Relaxed structures: F-43m VFeSb(110) on Fd-3m Ge(110)

3 cells of VFeSb(110) on 3 of Ge(110), with [1-1-2] along [1-1-2]; the film is strained by −1.4% and −1.4% in the plane and +1.8% along its normal. The learned potential PET-MAD placed the film on the substrate, for up to three pairs of terminations. DFT then relaxed up to 6 Å on each side of the interface, with the rest of the substrate held and the rest of the film rigid, and the same atoms of each slab alone.

The interface (33 Fe, 66 Ge, 6 H, 33 Sb and 33 V atoms), relaxed in r2SCAN+rVV10:
171
Lattice="4.0008 5.658 0 -8.0016 5.658 0 0 0 57.6" pbc="T T F"
H 0.011 1.942 6.689
H -6 5.136 6.686
H -1.999 5.136 6.686
H 2.002 5.136 6.686
H -3.99 7.6 6.689
H 0.011 7.6 6.689
Ge -3.997 2.852 7.931
Ge 0.004 2.852 7.931
Ge -1.997 4.229 7.931
Ge 2.004 4.229 7.931
Ge -3.997 8.509 7.931
Ge -1.997 9.887 7.931
Ge 0.004 1.418 9.902
Ge -5.998 5.659 9.903
Ge -1.997 5.659 9.903
Ge 2.004 5.659 9.903
Ge -3.997 7.076 9.902
Ge 0.004 7.076 9.902
Ge -3.999 2.829 11.905
Ge 0.002 2.829 11.905
Ge -5.999 4.246 11.905
Ge -1.998 4.246 11.905
Ge 2.003 4.246 11.905
Ge -3.999 8.487 11.905
Ge 0 1.415 13.906
Ge -6.001 5.658 13.906
Ge -2 5.658 13.906
Ge 2 5.658 13.906
Ge -4.001 7.072 13.906
Ge 0 7.072 13.906
Ge -4.001 2.829 15.906
Ge 0 2.829 15.906
Ge -6.001 4.244 15.906
Ge -2 4.244 15.906
Ge 2 4.244 15.906
Ge -4.001 8.487 15.906
Ge 0 1.415 17.906
Ge -6.001 5.658 17.906
Ge -2 5.658 17.906
Ge 2 5.658 17.906
Ge -4.001 7.072 17.906
Ge 0 7.072 17.906
Ge -4.001 2.829 19.907
Ge 0 2.829 19.907
Ge -6.001 4.244 19.907
Ge -2 4.244 19.907
Ge 2 4.244 19.907
Ge -4.001 8.487 19.907
Ge 0 1.415 21.907
Ge -6.001 5.658 21.907
Ge -2 5.658 21.907
Ge 2 5.658 21.907
Ge -4.001 7.072 21.907
Ge 0 7.072 21.907
Ge -0.019 2.812 23.925
Ge -2.014 4.236 23.898
Ge 1.993 4.229 23.918
Ge -5.983 4.259 23.892
Ge -3.988 8.522 23.882
Ge -0.005 8.475 23.9
Ge -5.957 5.736 25.826
Ge -0.003 1.382 25.933
Ge -2.071 5.664 25.883
Ge -0.006 6.989 25.85
Ge -3.989 7.158 25.888
Ge 1.992 5.581 25.966
Ge -2.172 4.065 27.729
Ge 0.027 2.975 27.796
Ge -5.773 4.507 27.893
Ge -0.132 8.172 27.949
Ge -3.917 8.621 27.868
Ge 2.108 4.448 28.178
Sb 0.06 1.017 29.904
Fe 0.843 3.446 30.03
Sb -1.158 5.04 30.043
V -3.848 4.024 30.057
Fe -5.779 5.412 30.083
V 1.477 5.952 30.143
Fe -0.376 7.386 30.137
V -5.266 7.676 30.063
Sb -2.505 8.631 30.227
V -0.487 3.006 32.014
Sb 2.121 3.989 32.103
Fe -2.475 4.5 32.078
Sb -4.525 5.861 32.142
Fe 2.845 6.357 32.107
Fe -3.889 8.229 32.148
V -3.218 10.61 32.12
V -1.837 6.784 32.173
Sb 0.839 7.802 32.196
Sb 0.134 1.165 34.181
Fe 0.849 3.527 34.171
V -3.868 3.994 34.206
Sb -1.194 4.894 34.175
Fe -5.839 5.402 34.186
V 1.479 5.856 34.195
Fe -0.519 7.282 34.192
V -5.195 7.759 34.189
Sb -2.544 8.7 34.182
V -0.537 3.037 36.241
Sb 2.124 3.975 36.24
Fe -2.506 4.461 36.241
Sb -4.544 5.861 36.24
Fe 2.829 6.347 36.241
V -1.871 6.809 36.241
Sb 0.79 7.747 36.24
Fe -3.839 8.233 36.241
V -3.204 10.581 36.241
Sb 0.124 1.146 38.305
Fe 0.828 3.518 38.305
V -3.871 3.979 38.305
Sb -1.21 4.918 38.305
Fe -5.84 5.404 38.305
V 1.463 5.866 38.305
Fe -0.505 7.29 38.305
V -5.205 7.752 38.305
Sb -2.544 8.69 38.305
V -0.537 3.037 40.37
Sb 2.124 3.975 40.369
Fe -2.506 4.461 40.37
Sb -4.544 5.861 40.369
Fe 2.829 6.347 40.37
V -1.871 6.809 40.37
Sb 0.79 7.747 40.369
Fe -3.839 8.233 40.37
V -3.204 10.581 40.37
Sb 0.124 1.146 42.434
Fe 0.828 3.518 42.435
V -3.871 3.979 42.435
Sb -1.21 4.918 42.434
Fe -5.84 5.404 42.435
V 1.463 5.866 42.435
Fe -0.505 7.29 42.435
V -5.205 7.752 42.435
Sb -2.544 8.69 42.434
V -0.537 3.037 44.499
Sb 2.124 3.975 44.499
Fe -2.506 4.461 44.499
Sb -4.544 5.861 44.499
Fe 2.829 6.347 44.499
V -1.871 6.809 44.499
Sb 0.79 7.747 44.499
Fe -3.839 8.233 44.499
V -3.204 10.581 44.499
Fe 0.79 3.502 46.494
V -3.908 3.967 46.512
Fe -5.878 5.388 46.494
V 1.427 5.853 46.512
Fe -0.544 7.274 46.494
V -5.241 7.739 46.512
Sb 0.084 1.132 46.608
Sb -1.249 4.904 46.608
Sb -2.583 8.675 46.608
Sb 2.098 3.968 48.521
Sb -4.57 5.854 48.521
Sb 0.764 7.74 48.521
V -0.558 3.027 48.742
Fe -2.584 4.434 48.654
Fe 2.751 6.32 48.654
V -1.892 6.799 48.742
Fe -3.917 8.206 48.654
V -3.226 10.571 48.742
Fe 0.727 3.477 50.472
V -4.02 3.929 50.465
Fe -5.941 5.363 50.472
V 1.314 5.815 50.465
Fe -0.606 7.249 50.472
V -5.354 7.701 50.465
Sb -0.059 1.077 50.9
Sb -1.392 4.849 50.9
Sb -2.726 8.621 50.9

The strained slab of F-43m VFeSb(110) alone (33 Fe, 33 Sb and 33 V atoms), relaxed in r2SCAN+rVV10:
99
Lattice="4.0008 5.658 0 -8.0016 5.658 0 0 0 34.56" pbc="T T F"
Sb -0.024 1.092 6.711
Sb -1.358 4.864 6.711
Sb -2.692 8.635 6.711
Fe 0.774 3.494 7.178
V -3.926 3.952 7.2
Fe -5.895 5.38 7.178
V 1.409 5.838 7.2
Fe -0.56 7.266 7.177
V -5.26 7.724 7.2
V -0.45 3.065 8.931
V -1.784 6.837 8.931
V -3.117 10.609 8.931
Fe -2.518 4.457 8.964
Fe 2.816 6.343 8.964
Fe -3.852 8.229 8.964
Sb 2.186 3.996 9.13
Sb -4.482 5.882 9.13
Sb 0.852 7.768 9.13
Sb 0.131 1.15 11.054
Fe 0.843 3.525 11.128
V -3.857 3.98 11.133
Sb -1.202 4.922 11.054
Fe -5.825 5.411 11.128
V 1.477 5.866 11.133
Fe -0.49 7.297 11.128
V -5.191 7.752 11.132
Sb -2.536 8.694 11.054
V -0.509 3.045 13.152
Sb 2.152 3.984 13.152
Fe -2.478 4.469 13.153
Sb -4.516 5.87 13.152
Fe 2.856 6.355 13.153
V -1.843 6.817 13.152
Sb 0.818 7.756 13.152
Fe -3.812 8.241 13.153
V -3.177 10.589 13.152
Sb 0.151 1.155 15.217
Fe 0.856 3.526 15.217
V -3.843 3.988 15.217
Sb -1.183 4.927 15.217
Fe -5.812 5.412 15.217
V 1.491 5.874 15.217
Fe -0.478 7.298 15.217
V -5.177 7.76 15.217
Sb -2.516 8.699 15.217
V -0.509 3.045 17.282
Sb 2.152 3.984 17.281
Fe -2.478 4.469 17.282
Sb -4.516 5.87 17.281
Fe 2.856 6.355 17.282
V -1.843 6.817 17.282
Sb 0.818 7.756 17.281
Fe -3.812 8.241 17.282
V -3.177 10.589 17.282
Sb 0.151 1.155 19.346
Fe 0.856 3.526 19.347
V -3.843 3.988 19.347
Sb -1.183 4.927 19.346
Fe -5.812 5.412 19.347
V 1.491 5.874 19.347
Fe -0.478 7.298 19.347
V -5.177 7.76 19.347
Sb -2.516 8.699 19.346
V -0.509 3.045 21.411
Sb 2.152 3.984 21.411
Fe -2.478 4.469 21.411
Sb -4.516 5.87 21.411
Fe 2.856 6.355 21.411
V -1.843 6.817 21.411
Sb 0.818 7.756 21.411
Fe -3.812 8.241 21.411
V -3.177 10.589 21.411
Fe 0.817 3.51 23.406
V -3.88 3.975 23.424
Fe -5.851 5.396 23.406
V 1.454 5.861 23.424
Fe -0.516 7.282 23.406
V -5.214 7.747 23.424
Sb 0.112 1.14 23.52
Sb -1.222 4.912 23.52
Sb -2.555 8.684 23.52
Sb 2.126 3.977 25.433
Sb -4.542 5.863 25.433
Sb 0.792 7.749 25.433
Fe -2.556 4.443 25.566
Fe 2.778 6.329 25.566
Fe -3.89 8.215 25.566
V -0.531 3.035 25.654
V -1.864 6.807 25.654
V -3.198 10.579 25.654
Fe 0.755 3.485 27.384
V -3.993 3.937 27.377
Fe -5.913 5.371 27.384
V 1.342 5.823 27.377
Fe -0.579 7.257 27.384
V -5.326 7.709 27.377
Sb -0.031 1.085 27.812
Sb -1.365 4.857 27.812
Sb -2.698 8.63 27.812
